Relaxed crystal structures

MgHgZn2S4 (I-42m), relaxed in r2SCAN:
{"group": "I-42m", "cell": {"a": 5.543, "c": 11.326}, "sites": [["Mg", "2a", 0, 0, 0], ["Hg", "2b", 0, 0, 0.5], ["Zn", "4d", 0, 0.5, 0.25], ["S", "8i", 0.2404, 0.2404, 0.1356]]}

Zn3Al2S6 (C2), relaxed in r2SCAN:
{"group": "C2", "cell": {"a": 5.376, "b": 15.667, "c": 5.326, "beta": 90.08}, "sites": [["Al", "2a", 0, 0, 0], ["Al", "2b", 0, 0.1642, 0.5], ["Zn", "2a", 0, 0.6646, 0], ["Zn", "2a", 0, 0.3407, 0], ["Zn", "2b", 0, 0.8446, 0.5], ["S", "4c", 0.2436, 0.0823, 0.2556], ["S", "4c", 0.2463, 0.2505, 0.7392], ["S", "4c", 0.247, 0.4249, 0.2479]]}

Zn4SeS3 (R3m), relaxed in r2SCAN:
{"group": "R3m", "cell": {"a": 3.858, "c": 37.843}, "sites": [["Zn", "3a", 0, 0, 0], ["Zn", "3a", 0, 0, 0.2445], ["Zn", "3a", 0, 0, 0.4963], ["Zn", "3a", 0, 0, 0.748], ["Se", "3a", 0, 0, 0.3092], ["S", "3a", 0, 0, 0.0615], ["S", "3a", 0, 0, 0.558], ["S", "3a", 0, 0, 0.8097]]}
